Relaxed structures from a DFT study of interstitial O at the Σ5 (310)[001] symmetric tilt grain boundary in fluorite NiSi2

They can include metastable forms and reference structures, such as a clean host or a free molecule. Learned potentials proposed many of the starting structures, and made any amorphous part.

A periodic cell (Ni56OSi112), relaxed in r2SCAN with the first 26 atoms held:
169
Lattice="5.3861 8.5162 0 -5.3861 8.5162 0 0 0 24.5604" pbc="T T T"
Ni -2.555 5.174 0.981
Ni 2.831 5.174 0.981
Si -3.897 9 1.099
Si 1.489 9.001 1.099
Si -1.43 9.138 1.162
Si 3.956 9.138 1.162
Ni 0.074 2.162 1.95
Ni 0.074 10.678 1.95
Ni -0.148 6.167 22.592
Ni -0.148 14.683 22.592
Si -3.992 10.443 22.722
Si 1.394 10.443 22.722
Si -1.388 10.543 22.737
Si 3.998 10.544 22.737
Si -1.474 4.523 23.595
Si -1.474 13.039 23.595
Si 1.407 4.787 23.678
Ni -2.56 8.873 23.684
Ni 2.826 8.874 23.684
Si 1.407 13.303 23.678
Ni -4.142 7.049 24.383
Si -1.248 7.027 24.362
Ni 1.244 7.049 24.383
Si 4.138 7.027 24.362
Si 0.133 2.947 24.469
Si 0.133 11.463 24.469
Si -3.955 6.64 2.024
Si 1.433 6.641 2.025
Si -1.295 6.655 2.134
Si 4.091 6.656 2.134
Si -1.296 3.982 2.623
Si 1.47 3.988 2.63
Si -1.296 12.499 2.625
Si 1.47 12.504 2.628
Ni -2.608 8.3 3.013
Ni 2.78 8.303 3.016
Ni 0.084 5.703 3.641
Ni 0.085 14.219 3.641
Si -3.974 9.997 3.681
Si -1.249 10.002 3.707
Si 1.407 9.995 3.682
Si 4.143 10 3.709
Ni -2.614 11.702 4.489
Ni 2.772 11.701 4.487
Si -3.976 7.391 4.572
Si -1.251 7.407 4.614
Si 1.404 7.395 4.569
Si 4.143 7.412 4.612
Si 1.428 4.846 5.304
Si -1.276 4.851 5.303
Si -1.272 13.366 5.304
Si 1.431 13.364 5.304
Ni 0.103 0.587 5.422
Ni 0.087 9.102 5.417
Si -1.28 2.279 6.18
Ni -2.627 6.525 6.25
Ni 2.76 6.526 6.236
Si -3.927 10.8 6.192
Si -1.281 10.799 6.188
Si 1.45 10.797 6.181
Ni 0.075 3.984 6.973
Ni 0.082 12.498 6.972
Si -3.965 8.223 7.103
Si -1.263 8.225 7.1
Si 1.409 8.214 7.088
Si 4.128 8.217 7.091
Si -1.271 5.642 7.895
Si 1.398 5.655 7.881
Ni -2.582 9.907 7.91
Ni 2.79 9.888 7.874
Si -1.268 14.156 7.878
Si 1.402 14.165 7.897
Si 1.455 11.621 8.642
Si -1.283 3.112 8.655
Si 1.431 3.1 8.655
Si -1.242 11.628 8.688
Ni 0.04 7.333 8.765
Ni 0.042 15.846 8.765
Ni -2.616 4.765 9.535
Ni 2.771 4.773 9.506
Si -3.96 9.026 9.58
Si 1.43 9.025 9.57
Si 4.049 9.042 9.756
Si -1.295 9.062 9.784
Ni 0.083 2.266 10.227
Ni 0.185 10.816 10.265
Si 1.386 6.433 10.444
Si -1.381 6.511 10.448
Si 3.995 6.517 10.433
Si -4.006 6.426 10.454
Si 1.413 3.901 11.167
Si -1.396 3.704 11.349
Si -1.376 12.177 11.293
Si 1.466 12.473 11.29
Ni -2.818 8.085 11.39
Ni 2.573 8.099 11.393
Si -4.219 9.905 12.006
Ni -1.141 9.862 12.04
Si 1.287 9.961 12.048
Ni 4.118 9.952 12.075
Si -0.073 5.499 12.201
Si -0.149 14.026 12.199
Ni -2.87 11.52 12.889
Ni 2.576 11.858 13.235
Si 1.438 7.881 13.445
Si -1.466 7.992 13.373
Si 3.909 8.017 13.375
Si -3.944 7.889 13.45
O 2.627 4.528 14.196
Ni -0.074 6.345 14.242
Si -1.433 10.305 14.243
Ni -0.043 14.874 14.239
Si 3.975 10.388 14.284
Si -4.075 10.284 14.365
Si 1.297 10.379 14.391
Si -1.466 4.517 14.892
Si 1.325 13.043 14.882
Si 1.225 4.698 15.158
Si -1.356 13.219 15.154
Ni -2.754 8.69 15.309
Ni 2.618 8.751 15.3
Ni -0.001 2.84 15.873
Ni -0.141 11.36 15.863
Si -4.114 7.012 16.007
Si -1.406 7.009 15.979
Si 1.259 7.064 16.026
Si 3.989 7.075 15.996
Ni -2.762 5.291 16.776
Si 4.019 9.658 16.845
Ni 2.627 5.411 16.939
Si -4.109 9.616 16.893
Si -1.404 9.637 16.851
Si 1.228 9.639 16.886
Si -1.399 3.646 17.579
Si 1.302 3.661 17.626
Si -1.432 12.179 17.62
Si 1.26 12.161 17.581
Ni -0.099 7.922 17.712
Ni -0.075 16.441 17.711
Si -1.451 6.206 18.487
Ni -2.748 10.496 18.544
Ni 2.634 10.489 18.518
Si 1.29 14.723 18.482
Si 1.272 6.265 18.569
Si 3.953 6.266 18.576
Ni -0.076 4.51 19.274
Ni -0.069 13.027 19.275
Si -4.103 8.786 19.387
Si -1.424 8.785 19.394
Si 1.275 8.784 19.389
Si 3.967 8.784 19.396
Si -1.401 2.838 20.19
Si 1.274 2.847 20.196
Ni -2.798 7.09 20.202
Si -1.394 11.356 20.201
Si 1.279 11.363 20.186
Ni 2.585 7.127 20.271
Ni -0.036 1.14 21.047
Si -1.443 5.367 20.969
Si 1.254 5.367 21.004
Ni -0.036 9.656 21.047
Si -1.442 13.889 20.976
Si 1.259 13.876 20.999
Ni -2.771 12.224 21.84
Ni 2.616 12.219 21.841
Si -1.409 7.951 21.875
Si 3.983 7.964 21.899
Si -4.076 7.91 22.081
Si 1.306 7.921 22.106

A periodic cell (Ni56OSi112), relaxed in r2SCAN with the first 26 atoms held:
169
Lattice="5.3861 8.5162 0 -5.3861 8.5162 0 0 0 24.5604" pbc="T T T"
Ni -2.555 5.174 0.981
Ni 2.831 5.174 0.981
Si -3.897 9 1.099
Si 1.489 9.001 1.099
Si -1.43 9.138 1.162
Si 3.956 9.138 1.162
Ni 0.074 2.162 1.95
Ni 0.074 10.678 1.95
Ni -0.148 6.167 22.592
Ni -0.148 14.683 22.592
Si -3.992 10.443 22.722
Si 1.394 10.443 22.722
Si -1.388 10.543 22.737
Si 3.998 10.544 22.737
Si -1.474 4.523 23.595
Si -1.474 13.039 23.595
Si 1.407 4.787 23.678
Ni -2.56 8.873 23.684
Ni 2.826 8.874 23.684
Si 1.407 13.303 23.678
Ni -4.142 7.049 24.383
Si -1.248 7.027 24.362
Ni 1.244 7.049 24.383
Si 4.138 7.027 24.362
Si 0.133 2.947 24.469
Si 0.133 11.463 24.469
Si -3.946 6.649 2.029
Si 1.439 6.651 2.028
Si -1.294 6.662 2.137
Si 4.091 6.661 2.139
Si -1.287 3.993 2.627
Si 1.477 3.998 2.633
Si -1.28 12.51 2.619
Si 1.471 12.513 2.634
Ni -2.602 8.314 3.019
Ni 2.785 8.314 3.022
Ni 0.091 5.725 3.648
Ni 0.091 14.237 3.647
Si -3.962 10.019 3.685
Si -1.231 10.013 3.712
Si 1.418 10.018 3.685
Si 4.147 10.019 3.716
Ni -2.58 11.724 4.481
Ni 2.78 11.727 4.497
Si -3.973 7.416 4.579
Si -1.235 7.441 4.622
Si 1.417 7.416 4.585
Si 4.155 7.437 4.623
Si -1.263 4.88 5.311
Si 1.468 4.876 5.29
Si -1.256 13.395 5.322
Si 1.443 13.394 5.314
Ni 0.11 0.62 5.435
Ni 0.111 9.136 5.434
Si -1.263 2.319 6.194
Si -3.895 10.83 6.184
Si -1.256 10.841 6.2
Si 1.471 10.835 6.21
Ni -2.62 6.568 6.263
Ni 2.78 6.56 6.263
Ni 0.132 4.01 6.94
Ni 0.1 12.539 7
Si -3.951 8.275 7.117
Si -1.253 8.275 7.106
Si 1.444 8.272 7.11
Si 4.139 8.266 7.114
Si -1.197 5.681 7.849
Si 1.411 5.698 7.896
Ni -2.563 9.968 7.918
Ni 2.816 9.953 7.929
Si -1.25 14.202 7.921
Si 1.43 14.194 7.913
Si -1.174 3.136 8.657
Si 1.455 3.166 8.668
Si -1.242 11.707 8.721
Si 1.466 11.684 8.696
Ni 0.06 7.406 8.769
Ni 0.061 15.908 8.802
Ni -2.473 4.786 9.479
Ni 2.758 4.834 9.554
Si -3.942 9.115 9.587
Si 1.401 9.129 9.598
Si -1.283 9.15 9.787
Si 4.06 9.159 9.822
Ni 0.176 2.347 10.31
Si -3.802 6.565 10.284
Ni 0.144 10.909 10.336
Si -1.328 6.579 10.441
Si 3.901 6.704 10.409
Si 1.385 6.508 10.457
Si 1.662 12.361 11.238
Si 1.479 3.986 11.316
Si -1.329 3.721 11.422
Ni -2.774 8.182 11.376
Ni 2.474 8.225 11.429
Si -1.481 12.176 11.437
O 0.982 13.944 11.429
Si -4.107 9.997 12.079
Ni -1.268 9.977 12.122
Si 1.132 9.991 12.146
Ni 4.178 9.961 12.105
Si -0.095 5.576 12.221
Si -0.561 14.138 12.244
Ni -2.895 11.833 13.316
Ni 2.583 11.82 13.262
Si -3.968 7.873 13.425
Si -1.504 8.012 13.39
Si 3.861 8.042 13.395
Si 1.411 7.89 13.479
Ni -0.131 14.867 14.25
Ni -0.083 6.347 14.257
Si -1.454 10.383 14.325
Si 3.959 10.364 14.326
Si -4.143 10.324 14.425
Si 1.315 10.375 14.456
Si 1.275 13.036 14.847
Si -1.478 4.501 14.928
Si 1.264 4.509 14.951
Si -1.494 13.014 14.958
Ni -2.801 8.701 15.301
Ni 2.602 8.713 15.328
Ni -0.095 11.307 15.936
Ni -0.098 2.783 15.96
Si -4.172 7.001 15.999
Si -1.433 7.008 15.979
Si 1.239 7.004 16.014
Si 3.958 7.014 16.006
Ni -2.804 5.295 16.764
Ni 2.596 5.3 16.806
Si -4.149 9.587 16.917
Si -1.42 9.605 16.861
Si 1.23 9.596 16.922
Si 3.971 9.607 16.89
Si -1.456 3.639 17.606
Si 1.264 3.627 17.617
Si 1.258 12.146 17.608
Si -1.439 12.152 17.611
Ni -0.112 7.89 17.717
Ni -0.106 16.409 17.736
Si -1.473 6.188 18.482
Si 1.264 6.198 18.5
Ni -2.762 10.465 18.548
Si -1.466 14.709 18.503
Si 1.268 14.708 18.487
Ni 2.612 10.469 18.56
Ni -0.097 4.494 19.275
Ni -0.088 13.01 19.281
Si -4.125 8.76 19.397
Si -1.428 8.763 19.402
Si 1.253 8.758 19.393
Si 3.956 8.768 19.409
Si -1.409 2.822 20.201
Si 1.262 2.834 20.192
Ni -2.807 7.073 20.203
Ni 2.575 7.081 20.212
Si -1.406 11.336 20.199
Si 1.259 11.351 20.201
Si -1.446 5.362 20.972
Si 1.24 5.351 20.994
Si -1.446 13.879 20.973
Si 1.244 13.867 20.995
Ni -0.042 1.129 21.059
Ni -0.044 9.642 21.058
Ni -2.778 12.219 21.837
Ni 2.609 12.219 21.842
Si -1.421 7.94 21.877
Si 3.966 7.943 21.88
Si -4.079 7.908 22.084
Si 1.306 7.909 22.089

A periodic cell (Ni56OSi112), relaxed in r2SCAN with the first 26 atoms held:
169
Lattice="5.3861 8.5162 0 -5.3861 8.5162 0 0 0 24.5604" pbc="T T T"
Ni -2.555 5.174 0.981
Ni 2.831 5.174 0.981
Si -3.897 9 1.099
Si 1.489 9.001 1.099
Si -1.43 9.138 1.162
Si 3.956 9.138 1.162
Ni 0.074 2.162 1.95
Ni 0.074 10.678 1.95
Ni -0.148 6.167 22.592
Ni -0.148 14.683 22.592
Si -3.992 10.443 22.722
Si 1.394 10.443 22.722
Si -1.388 10.543 22.737
Si 3.998 10.544 22.737
Si -1.474 4.523 23.595
Si -1.474 13.039 23.595
Si 1.407 4.787 23.678
Ni -2.56 8.873 23.684
Ni 2.826 8.874 23.684
Si 1.407 13.303 23.678
Ni -4.142 7.049 24.383
Si -1.248 7.027 24.362
Ni 1.244 7.049 24.383
Si 4.138 7.027 24.362
Si 0.133 2.947 24.469
Si 0.133 11.463 24.469
Si -3.953 6.65 2.028
Si 1.439 6.654 2.028
Si -1.306 6.672 2.138
Si 4.087 6.668 2.137
Si -1.286 4.003 2.629
Si 1.464 4.008 2.636
Si -1.291 12.515 2.629
Si 1.465 12.521 2.635
Ni -2.617 8.325 3.018
Ni 2.787 8.322 3.02
Ni 0.085 5.74 3.645
Ni 0.082 14.24 3.644
Si -3.975 10.032 3.694
Si -1.262 10.049 3.693
Si 1.429 10.043 3.664
Si 4.139 10.035 3.718
Ni -2.618 11.747 4.505
Ni 2.779 11.745 4.505
Si -3.993 7.43 4.578
Si 1.403 7.441 4.573
Si 4.152 7.449 4.622
Si -1.241 7.459 4.611
Si -1.273 4.904 5.315
Si 1.431 4.902 5.316
Si -1.273 13.418 5.322
Si 1.431 13.413 5.318
Ni 0.097 0.642 5.438
Ni 0.101 9.195 5.37
Si -1.265 2.35 6.21
Si 1.444 2.353 6.214
Si -1.277 10.867 6.201
Si 1.459 10.865 6.208
Ni -2.633 6.586 6.254
Ni 2.765 6.587 6.261
Ni 0.079 4.056 6.997
Si -1.294 8.349 7.017
Si 1.448 8.344 7.037
Ni 0.082 12.564 7.004
Si -3.962 8.294 7.118
Si 4.125 8.294 7.115
Si -1.262 5.72 7.889
Si 1.388 5.736 7.897
Ni -2.598 10.001 7.927
Ni 2.821 9.993 7.933
Si -1.272 14.227 7.92
Si 1.411 14.232 7.919
Ni 0.037 7.52 8.608
Si -1.232 3.202 8.74
Si 1.43 3.198 8.702
Si -1.256 11.723 8.723
Si 1.454 11.71 8.695
Ni 0.048 15.923 8.772
Ni -2.596 4.862 9.59
Ni 2.748 4.875 9.581
Si -3.969 9.11 9.6
Si 1.425 9.125 9.578
Si 4.098 9.149 9.8
Si -1.317 9.186 9.778
Si -1.482 6.741 10.225
Ni 0.16 2.358 10.333
Si 1.462 6.649 10.273
Ni 0.153 10.89 10.317
Si -4.036 6.498 10.483
Si 4.043 6.605 10.46
O -0.047 6.364 11.105
Si 1.48 12.504 11.341
Si -1.477 3.681 11.445
Si 1.615 3.912 11.363
Ni -2.831 8.15 11.41
Ni 2.602 8.172 11.395
Si -1.369 12.204 11.468
Ni -1.19 9.915 12.105
Si -4.134 9.996 12.104
Si 1.261 9.978 12.081
Ni 4.149 9.969 12.121
Si -0.127 14.07 12.227
Si -0.008 5.195 12.406
Ni 2.491 11.787 13.315
Si 1.44 7.827 13.446
Si -1.478 7.94 13.389
Si 3.908 8 13.389
Ni -2.738 11.766 13.352
Si -3.956 7.862 13.46
Ni -0.059 6.261 14.289
Si -1.379 10.274 14.333
Si 3.952 10.355 14.331
Ni -0.068 14.84 14.261
Si 1.26 10.278 14.435
Si -4.068 10.31 14.451
Si 1.276 12.991 14.949
Si -1.493 4.449 14.97
Si 1.335 4.449 14.979
Si -1.441 12.983 14.957
Ni -2.752 8.644 15.315
Ni 2.611 8.666 15.31
Ni -0.074 2.74 15.957
Si -4.13 6.962 16.019
Si -1.398 6.955 16.006
Si 1.258 6.965 16.028
Si 3.981 6.976 15.993
Ni -0.076 11.26 15.973
Ni -2.777 5.259 16.814
Ni 2.631 5.269 16.817
Si -4.123 9.548 16.919
Si -1.403 9.569 16.888
Si 1.26 9.554 16.927
Si 3.983 9.569 16.876
Si -1.423 3.6 17.621
Si 1.28 3.602 17.622
Si -1.424 12.117 17.626
Si 1.279 12.109 17.63
Ni -0.09 7.863 17.74
Ni -0.089 16.377 17.729
Si -1.455 6.168 18.508
Si 1.288 6.172 18.506
Si -1.447 14.686 18.512
Si 1.281 14.684 18.506
Ni -2.758 10.439 18.56
Ni 2.638 10.437 18.562
Ni -0.074 4.474 19.285
Ni -0.075 12.984 19.292
Si -4.121 8.741 19.403
Si -1.415 8.744 19.411
Si 1.268 8.741 19.407
Si 3.975 8.741 19.407
Si -1.397 2.807 20.205
Si 1.272 2.816 20.201
Ni -2.801 7.064 20.216
Ni 2.59 7.064 20.218
Si -1.401 11.321 20.205
Si 1.277 11.329 20.202
Si -1.435 5.349 20.974
Si 1.248 5.342 21.002
Si -1.436 13.864 20.976
Si 1.249 13.857 21.004
Ni -0.037 1.116 21.063
Ni -0.037 9.632 21.063
Ni -2.773 12.212 21.841
Ni 2.617 12.212 21.84
Si -1.419 7.937 21.883
Si 3.969 7.938 21.884
Si -4.075 7.902 22.089
Si 1.313 7.902 22.088

A periodic cell (Ni56OSi112), relaxed in r2SCAN with the first 26 atoms held:
169
Lattice="5.3861 8.5162 0 -5.3861 8.5162 0 0 0 24.5604" pbc="T T T"
Ni -2.555 5.174 0.981
Ni 2.831 5.174 0.981
Si -3.897 9 1.099
Si 1.489 9.001 1.099
Si -1.43 9.138 1.162
Si 3.956 9.138 1.162
Ni 0.074 2.162 1.95
Ni 0.074 10.678 1.95
Ni -0.148 6.167 22.592
Ni -0.148 14.683 22.592
Si -3.992 10.443 22.722
Si 1.394 10.443 22.722
Si -1.388 10.543 22.737
Si 3.998 10.544 22.737
Si -1.474 4.523 23.595
Si -1.474 13.039 23.595
Si 1.407 4.787 23.678
Ni -2.56 8.873 23.684
Ni 2.826 8.874 23.684
Si 1.407 13.303 23.678
Ni -4.142 7.049 24.383
Si -1.248 7.027 24.362
Ni 1.244 7.049 24.383
Si 4.138 7.027 24.362
Si 0.133 2.947 24.469
Si 0.133 11.463 24.469
Si -3.959 6.643 2.027
Si 1.426 6.644 2.025
Si -1.308 6.67 2.136
Si 4.079 6.666 2.137
Si -1.305 3.989 2.625
Si 1.46 3.999 2.629
Si -1.299 12.504 2.624
Si 1.453 12.513 2.622
Ni -2.62 8.311 3.024
Ni 2.769 8.312 3.015
Ni 0.07 5.724 3.644
Ni 0.072 14.232 3.642
Si -3.989 10.006 3.693
Si -1.257 10.02 3.707
Si 1.391 10.002 3.684
Si 4.124 10.017 3.71
Ni -2.625 11.722 4.492
Ni 2.737 11.715 4.474
Si -4.002 7.412 4.58
Si -1.266 7.426 4.628
Si 1.389 7.421 4.574
Si 4.126 7.426 4.618
Si -1.319 4.872 5.285
Si 1.413 4.871 5.302
Si -1.292 13.393 5.309
Si 1.406 13.38 5.312
Ni 0.072 0.604 5.443
Ni 0.076 9.13 5.43
Si -1.322 2.303 6.176
Si 1.431 2.31 6.185
Si -1.304 10.822 6.197
Si 1.432 10.834 6.199
Ni -2.661 6.545 6.266
Ni 2.742 6.565 6.254
Ni 0.018 4.002 6.928
Ni 0.052 12.528 6.989
Si -4.004 8.238 7.127
Si -1.295 8.26 7.094
Si 1.403 8.269 7.108
Si 4.096 8.263 7.128
Si 1.316 5.686 7.838
Si -1.282 5.678 7.892
Ni -2.617 9.929 7.918
Ni 2.773 9.963 7.918
Si -1.313 14.171 7.899
Si 1.369 14.198 7.929
Si 1.347 3.105 8.613
Si -1.271 3.167 8.688
Si -1.287 11.672 8.699
Si 1.431 11.697 8.681
Ni 0.013 7.401 8.766
Ni -0.017 15.874 8.831
Ni 2.606 4.759 9.441
Ni -2.601 4.836 9.56
Si -3.977 9.092 9.612
Si 1.396 9.095 9.591
Si 4.05 9.13 9.796
Si -1.292 9.164 9.786
Ni 0.113 2.34 10.303
Si 3.824 6.537 10.325
Ni 0.147 10.902 10.317
Si 1.334 6.475 10.434
Si -3.899 6.626 10.426
Si -1.385 6.613 10.45
Si 1.408 3.99 11.3
Si -1.559 12.188 11.262
Si 1.607 12.357 11.326
Si -1.365 3.723 11.427
Ni 2.562 8.133 11.381
Ni -2.724 8.274 11.408
O -1.006 13.859 11.478
Ni 4.172 9.942 12.102
Si -4.168 10.012 12.097
Si 1.25 9.968 12.093
Ni -1.175 10.058 12.15
Si -0.135 5.601 12.215
Si 0.512 14.139 12.289
Ni -2.834 11.861 13.232
Ni 2.688 11.838 13.34
Si 3.947 7.991 13.366
Si -1.428 8.082 13.398
Si 1.482 7.876 13.457
Si -3.88 7.959 13.48
Ni -0.039 6.372 14.249
Si 4.036 10.327 14.321
Si -1.406 10.434 14.338
Ni 0.039 14.88 14.265
Si -4.043 10.382 14.443
Si 1.368 10.367 14.429
Si -1.407 4.521 14.949
Si 1.328 4.531 14.913
Si -1.416 13.05 14.876
Si 1.365 13.028 14.971
Ni 2.667 8.69 15.305
Ni -2.716 8.752 15.334
Ni -0.029 11.317 15.939
Ni -0.041 2.795 15.954
Si -4.074 7.038 16.036
Si -1.371 7.027 15.987
Si 1.29 7.009 16.011
Si 4.039 7.004 15.979
Ni -2.722 5.321 16.813
Ni 2.663 5.3 16.77
Si -4.102 9.604 16.929
Si -1.349 9.633 16.89
Si 1.288 9.59 16.902
Si 4.019 9.614 16.872
Si -1.396 3.639 17.611
Si 1.319 3.639 17.613
Si -1.39 12.155 17.608
Si 1.313 12.165 17.616
Ni -0.057 7.898 17.725
Ni -0.063 16.418 17.733
Si -1.417 6.207 18.512
Si 1.313 6.193 18.482
Ni 2.652 10.473 18.545
Si -1.426 14.716 18.494
Si 1.309 14.718 18.502
Ni -2.724 10.475 18.563
Ni -0.045 4.498 19.278
Ni -0.054 13.018 19.281
Si -4.094 8.773 19.405
Si -1.395 8.764 19.401
Si 1.292 8.771 19.399
Si 3.984 8.766 19.401
Si -1.38 2.83 20.196
Si 1.289 2.833 20.198
Ni -2.783 7.085 20.216
Ni 2.601 7.079 20.206
Si -1.378 11.349 20.206
Si 1.286 11.348 20.192
Si -1.425 5.359 20.966
Si 1.264 5.358 21.002
Si -1.428 13.876 20.968
Si 1.263 13.876 21.003
Ni -0.029 1.131 21.058
Ni -0.026 9.645 21.059
Ni -2.764 12.219 21.843
Ni 2.623 12.218 21.835
Si -1.405 7.95 21.885
Si 3.979 7.948 21.879
Si -4.071 7.906 22.087
Si 1.317 7.904 22.083

A periodic cell (Ni56OSi112), relaxed in r2SCAN with the first 26 atoms held:
169
Lattice="5.3861 8.5162 0 -5.3861 8.5162 0 0 0 24.5604" pbc="T T T"
Ni -2.555 5.174 0.981
Ni 2.831 5.174 0.981
Si -3.897 9 1.099
Si 1.489 9.001 1.099
Si -1.43 9.138 1.162
Si 3.956 9.138 1.162
Ni 0.074 2.162 1.95
Ni 0.074 10.678 1.95
Ni -0.148 6.167 22.592
Ni -0.148 14.683 22.592
Si -3.992 10.443 22.722
Si 1.394 10.443 22.722
Si -1.388 10.543 22.737
Si 3.998 10.544 22.737
Si -1.474 4.523 23.595
Si -1.474 13.039 23.595
Si 1.407 4.787 23.678
Ni -2.56 8.873 23.684
Ni 2.826 8.874 23.684
Si 1.407 13.303 23.678
Ni -4.142 7.049 24.383
Si -1.248 7.027 24.362
Ni 1.244 7.049 24.383
Si 4.138 7.027 24.362
Si 0.133 2.947 24.469
Si 0.133 11.463 24.469
Si -3.955 6.641 2.029
Si 1.433 6.643 2.027
Si -1.297 6.659 2.136
Si 4.094 6.656 2.138
Si -1.295 3.986 2.626
Si 1.469 3.991 2.633
Si -1.295 12.501 2.631
Si 1.469 12.508 2.635
Ni -2.61 8.304 3.019
Ni 2.784 8.302 3.021
Ni 0.084 5.704 3.641
Si -3.978 10.003 3.688
Si -1.249 10.012 3.706
Si 1.415 10.005 3.678
Si 4.143 10.008 3.715
Ni 0.084 14.223 3.655
Ni -2.618 11.712 4.498
Ni 2.774 11.712 4.495
Si -3.977 7.399 4.583
Si -1.246 7.413 4.617
Si 1.406 7.395 4.575
Si 4.138 7.415 4.628
Si -1.269 4.86 5.314
Si 1.423 4.857 5.316
Si -1.276 13.375 5.323
Si 1.429 13.37 5.322
Ni 0.099 0.598 5.434
Ni 0.099 9.114 5.4
Si -1.275 2.299 6.193
Si 1.454 2.301 6.206
Si -1.28 10.8 6.191
Si 1.455 10.805 6.191
Ni -2.617 6.533 6.265
Ni 2.745 6.535 6.268
Ni 0.076 4.001 6.995
Ni 0.076 12.489 6.99
Si -3.967 8.225 7.106
Si 4.119 8.233 7.102
Si -1.255 8.256 7.084
Si 1.412 8.256 7.093
Si -1.263 5.665 7.924
Si 1.387 5.673 7.926
Ni -2.582 9.924 7.916
Ni 2.801 9.931 7.904
Si -1.293 14.133 7.902
Si 1.412 14.152 7.902
Si -1.248 3.137 8.707
Si 1.425 3.113 8.685
Si 1.453 11.648 8.681
Si -1.262 11.652 8.718
Ni 0.029 15.805 8.747
Ni 0.041 7.397 8.761
Si -3.977 9.005 9.546
Ni -2.6 4.789 9.597
Ni 2.733 4.774 9.597
Si 1.43 9.082 9.595
Si 4.079 9.044 9.732
Si -1.323 9.129 9.809
Ni 0.131 2.18 10.23
Ni 0.161 10.856 10.309
Si 1.5 6.569 10.424
Si -1.503 6.669 10.393
Si -4.021 6.482 10.467
Si 4.007 6.561 10.454
Si -1.477 3.525 11.306
Si 1.498 3.808 11.288
Si 1.443 12.518 11.335
Ni -2.9 8.206 11.411
Ni 2.649 8.23 11.386
Si -1.359 12.243 11.403
O -0.083 4.428 11.821
Si -0.051 6.117 12.108
Si -4.189 9.994 12.102
Ni -1.22 9.971 12.103
Si 1.236 9.994 12.097
Ni 4.188 9.963 12.14
Si -0.127 14.096 12.228
Ni -2.792 11.882 13.247
Ni 2.57 11.869 13.238
Si 3.932 8.029 13.404
Si -1.534 8.072 13.403
Si -3.956 7.891 13.463
Si 1.516 7.939 13.473
Ni -0.053 6.45 14.246
Si -1.419 10.406 14.312
Si 3.975 10.421 14.319
Ni -0.057 14.869 14.261
Si -4.057 10.411 14.426
Si 1.331 10.396 14.433
Si -1.44 4.566 14.868
Si 1.306 4.576 14.858
Si -1.45 13.04 14.93
Si 1.314 13.045 14.922
Ni -2.783 8.747 15.319
Ni 2.652 8.761 15.331
Ni -0.063 2.841 15.921
Ni -0.07 11.314 15.94
Si -4.125 7.031 16.014
Si 3.992 7.038 15.986
Si -1.398 7.056 15.986
Si 1.264 7.06 16.017
Ni -2.748 5.326 16.768
Ni 2.614 5.33 16.765
Si -4.139 9.632 16.911
Si -1.396 9.631 16.876
Si 1.259 9.615 16.92
Si 4.014 9.657 16.879
Si -1.414 3.662 17.598
Si 1.284 3.663 17.603
Si -1.428 12.176 17.595
Si 1.293 12.173 17.6
Ni -0.089 7.917 17.733
Ni -0.083 16.435 17.723
Si -1.445 6.211 18.493
Si 1.284 6.211 18.486
Ni -2.754 10.492 18.549
Si -1.449 14.732 18.486
Si 1.292 14.73 18.483
Ni 2.642 10.493 18.552
Ni -0.071 4.511 19.278
Ni -0.072 13.031 19.264
Si -4.109 8.78 19.396
Si -1.42 8.783 19.403
Si 1.278 8.784 19.397
Si 3.969 8.779 19.4
Si -1.39 2.839 20.201
Si 1.27 2.845 20.195
Ni -2.797 7.089 20.206
Ni 2.588 7.088 20.203
Si -1.392 11.356 20.195
Si 1.272 11.364 20.191
Si -1.439 5.368 20.968
Si 1.255 5.362 20.997
Si -1.437 13.885 20.965
Si 1.253 13.878 20.994
Ni -0.036 1.135 21.057
Ni -0.036 9.655 21.056
Ni -2.769 12.223 21.838
Ni 2.614 12.223 21.839
Si -1.411 7.949 21.878
Si 3.974 7.948 21.878
Si -4.076 7.909 22.084
Si 1.309 7.91 22.083
